Relaxed crystal structures

Sc8As4S3 (C2/m), relaxed in r2SCAN:
{"group": "C2/m", "cell": {"a": 10.638, "b": 10.655, "c": 7.503, "beta": 134.7}, "sites": [["Sc", "4g", 0, 0.249, 0], ["Sc", "4h", 0, 0.2502, 0.5], ["Sc", "4i", 0.2459, 0, 0.4951], ["Sc", "4i", 0.2485, 0, 0.9964], ["As", "2a", 0, 0, 0], ["As", "2d", 0, 0.5, 0.5], ["As", "4e", 0.25, 0.25, 0], ["S", "2c", 0, 0, 0.5], ["S", "4f", 0.25, 0.25, 0.5]]}

HfAsS (P4/nmm), relaxed in r2SCAN:
{"group": "P4/nmm", "origin": 2, "cell": {"a": 3.759, "c": 7.63}, "sites": [["As", "2a", 0.75, 0.25, 0], ["Hf", "2c", 0.25, 0.25, 0.2706], ["S", "2c", 0.25, 0.25, 0.6243]]}

GaHf2AsS2 (P-4m2), relaxed in r2SCAN:
{"group": "P-4m2", "cell": {"a": 3.619, "c": 7.935}, "sites": [["Ga", "1a", 0, 0, 0], ["As", "1b", 0.5, 0.5, 0], ["Hf", "2g", 0, 0.5, 0.2746], ["S", "2g", 0, 0.5, 0.6199]]}

Ta3AsS6 (P6322), relaxed in r2SCAN:
{"group": "P6_322", "cell": {"a": 5.77, "c": 13.117}, "sites": [["Ta", "2a", 0, 0, 0], ["Ta", "4f", "1/3", "2/3", 0.9986], ["As", "2c", "1/3", "2/3", 0.25], ["S", "12i", 0.3324, 0.0023, 0.3805]]}

Ta3AsS6 (P63), relaxed in r2SCAN:
{"group": "P6_3", "cell": {"a": 5.771, "c": 13.495}, "sites": [["Ta", "2a", 0, 0, 0], ["Ta", "2b", "1/3", "2/3", 0.9993], ["Ta", "2b", "1/3", "2/3", 0.4985], ["As", "2b", "1/3", "2/3", 0.2856], ["S", "6c", 0.3327, 0.0146, 0.3818], ["S", "6c", 0.0006, 0.3337, 0.6148]]}

GaHf2AsSeS (P-4m2), relaxed in r2SCAN:
{"group": "P-4m2", "cell": {"a": 3.656, "c": 16.232}, "sites": [["Ga", "2e", 0, 0, 0.2432], ["As", "2f", 0.5, 0.5, 0.2431], ["Hf", "2g", 0, 0.5, 0.1093], ["Hf", "2g", 0, 0.5, 0.6241], ["S", "2g", 0, 0.5, 0.9415], ["Se", "2g", 0, 0.5, 0.4368]]}

GaZr2AsSeS (P-4m2), relaxed in r2SCAN:
{"group": "P-4m2", "cell": {"a": 3.682, "c": 16.453}, "sites": [["Ga", "2e", 0, 0, 0.2433], ["As", "2f", 0.5, 0.5, 0.2432], ["Zr", "2g", 0, 0.5, 0.1088], ["Zr", "2g", 0, 0.5, 0.6234], ["S", "2g", 0, 0.5, 0.9407], ["Se", "2g", 0, 0.5, 0.4363]]}

GaZr2AsTeS (P-4m2), relaxed in r2SCAN:
{"group": "P-4m2", "cell": {"a": 3.7, "c": 18.391}, "sites": [["Ga", "2e", 0, 0, 0.2179], ["As", "2f", 0.5, 0.5, 0.2169], ["Zr", "2g", 0, 0.5, 0.0965], ["Zr", "2g", 0, 0.5, 0.6649], ["S", "2g", 0, 0.5, 0.9468], ["Te", "2g", 0, 0.5, 0.4095]]}

KZr2AsS2 (P-3m1), relaxed in r2SCAN:
{"group": "P-3m1", "cell": {"a": 3.842, "c": 10.367}, "sites": [["As", "1a", 0, 0, 0], ["K", "1b", 0, 0, 0.5], ["Zr", "2d", "1/3", "2/3", 0.1447], ["S", "2d", "1/3", "2/3", 0.7115]]}

TlZr2AsS2 (P-3m1), relaxed in r2SCAN:
{"group": "P-3m1", "cell": {"a": 3.756, "c": 11.319}, "sites": [["As", "1a", 0, 0, 0], ["Tl", "1b", 0, 0, 0.5], ["Zr", "2d", "1/3", "2/3", 0.1389], ["S", "2d", "1/3", "2/3", 0.7299]]}

TlZr2AsS2 (R-3m), relaxed in r2SCAN:
{"group": "R-3m", "cell": {"a": 3.732, "c": 37.005}, "sites": [["As", "3a", 0, 0, 0], ["Tl", "3b", 0, 0, 0.5], ["Zr", "6c", 0, 0, 0.2897], ["S", "6c", 0, 0, 0.4161]]}

Zr2SiAsSeS (P-4m2), relaxed in LDA:
{"group": "P-4m2", "cell": {"a": 3.61, "c": 16.021}, "sites": [["Si", "2e", 0, 0, 0.243], ["As", "2f", 0.5, 0.5, 0.2428], ["Zr", "2g", 0, 0.5, 0.1105], ["Zr", "2g", 0, 0.5, 0.626], ["S", "2g", 0, 0.5, 0.9405], ["Se", "2g", 0, 0.5, 0.4388]]}

Zr2SiAsSeS (P-4m2), relaxed in r2SCAN:
{"group": "P-4m2", "cell": {"a": 3.663, "c": 16.472}, "sites": [["Si", "2e", 0, 0, 0.2405], ["As", "2f", 0.5, 0.5, 0.2405], ["Zr", "2g", 0, 0.5, 0.1106], ["Zr", "2g", 0, 0.5, 0.6313], ["S", "2g", 0, 0.5, 0.9406], ["Se", "2g", 0, 0.5, 0.4329]]}

Zr2GeAsSeS (P-4m2), relaxed in LDA:
{"group": "P-4m2", "cell": {"a": 3.661, "c": 15.934}, "sites": [["Ge", "2e", 0, 0, 0.2431], ["As", "2f", 0.5, 0.5, 0.2431], ["Zr", "2g", 0, 0.5, 0.1087], ["Zr", "2g", 0, 0.5, 0.6237], ["S", "2g", 0, 0.5, 0.94], ["Se", "2g", 0, 0.5, 0.4389]]}

Zr3Ge2AsSeS2 (P-4m2), relaxed in r2SCAN:
{"group": "P-4m2", "cell": {"a": 3.694, "c": 24.466}, "sites": [["Ge", "1a", 0, 0, 0], ["Ge", "1b", 0.5, 0.5, 0], ["Ge", "2e", 0, 0, 0.3255], ["As", "2f", 0.5, 0.5, 0.3255], ["Zr", "2g", 0, 0.5, 0.0897], ["Zr", "2g", 0, 0.5, 0.7636], ["Zr", "2g", 0, 0.5, 0.4133], ["S", "2g", 0, 0.5, 0.8763], ["S", "2g", 0, 0.5, 0.2034], ["Se", "2g", 0, 0.5, 0.5444]]}

Zr3Ge2AsSeS2 (Pmmn), relaxed in r2SCAN:
{"group": "Pmmn", "origin": 2, "cell": {"a": 11.152, "b": 3.7, "c": 8.063}, "sites": [["As", "2b", 0.25, 0.75, -0.0064], ["Ge", "4f", 0.0796, 0.25, -0.0025], ["Zr", "2a", 0.25, 0.25, 0.2634], ["Zr", "4f", 0.5773, 0.25, 0.2726], ["Se", "2a", 0.25, 0.25, 0.6173], ["S", "4f", 0.5842, 0.25, 0.6254]]}

Zr3Ge2AsSeS2 (P4/nmm), relaxed in r2SCAN:
{"group": "P4/nmm", "origin": 2, "cell": {"a": 3.709, "c": 24.205}, "sites": [["Zr", "2c", 0.25, 0.25, 0.0889], ["Zr", "2c", 0.25, 0.25, 0.417], ["Zr", "2c", 0.25, 0.25, 0.7636], ["Ge", "4f", 0.75, 0.25, 0.3268], ["As", "2a", 0.75, 0.25, 0], ["Se", "2c", 0.25, 0.25, 0.5426], ["S", "2c", 0.25, 0.25, 0.2021], ["S", "2c", 0.25, 0.25, 0.8785]]}
